Relaxed structures: SrCaAsI

The amount of Ag in strained SrCaAsI was varied, by putting it in place of one Ca atom in cells of 32 and 16 atoms. In each cell the atoms and the lattice normal to the strained plane relaxed.

SrCaAsI (Pmm2), under +1% of biaxial strain in the (001) plane (on the ordered crystal's own axes), relaxed in PBEsol (VASP):
{"group": "Pmm2", "cell": {"a": 4.88, "b": 4.957, "c": 7.172}, "sites": [["As", "1b", 0, 0.5, 0.7009], ["Ca", "1d", 0.5, 0.5, 0.8846], ["I", "1c", 0.5, 0, 0.1677], ["Sr", "1a", 0, 0, 0.483]]}

Ag substituting for Ca in SrCaAsI (Pmm2), under +1% of biaxial strain in the (001) plane (on the ordered crystal's own axes), 12.5% Ag, spin-polarized, relaxed in PBEsol (VASP):
{"group": "Fmm2", "cell": {"a": 19.521, "b": 19.828, "c": 14.232}, "sites": [["Ag", "4a", 0, 0, 0.5838], ["As", "8d", 0.1251, 0, 0.5953], ["As", "8d", 0.1267, 0, 0.1113], ["As", "16e", 0.1246, 0.2497, 0.6048], ["Ca", "4a", 0, 0, 0.201], ["Ca", "8b", 0.25, 0.25, 0.1956], ["Ca", "8c", 0, 0.2375, 0.6991], ["Ca", "8d", 0.2468, 0, 0.6968], ["I", "8c", 0, 0.1172, 0.8404], ["I", "8c", 0, 0.1311, 0.3305], ["I", "16e", 0.2469, 0.1249, 0.8384], ["Sr", "16e", 0.1209, 0.124, 0.9973], ["Sr", "16e", 0.1231, 0.1281, 0.4899]]}

Ag substituting for Ca in SrCaAsI (Pmm2), under +1% of biaxial strain in the (001) plane (on the ordered crystal's own axes), 25% Ag, relaxed in PBEsol (VASP):
16
Lattice="-9.7607 0 0 0 9.9142 0 4.8803 4.9571 -7.0876" pbc="T T T"
I 2.44 5.028 -5.85
I 2.44 9.844 -5.85
I -2.44 5.007 -5.767
I -2.44 9.865 -5.767
Sr -4.871 5.018 -3.601
Sr -0.01 5.018 -3.601
Sr -4.871 9.853 -3.601
Sr -0.01 9.853 -3.601
Ag -7.321 2.479 -2.254
As -4.876 2.479 -2.08
As -0.004 2.479 -2.08
As -4.897 7.436 -1.959
As 0.017 7.436 -1.959
Ca -2.44 2.479 -0.791
Ca -2.44 7.436 -0.692
Ca -7.321 7.436 -0.548
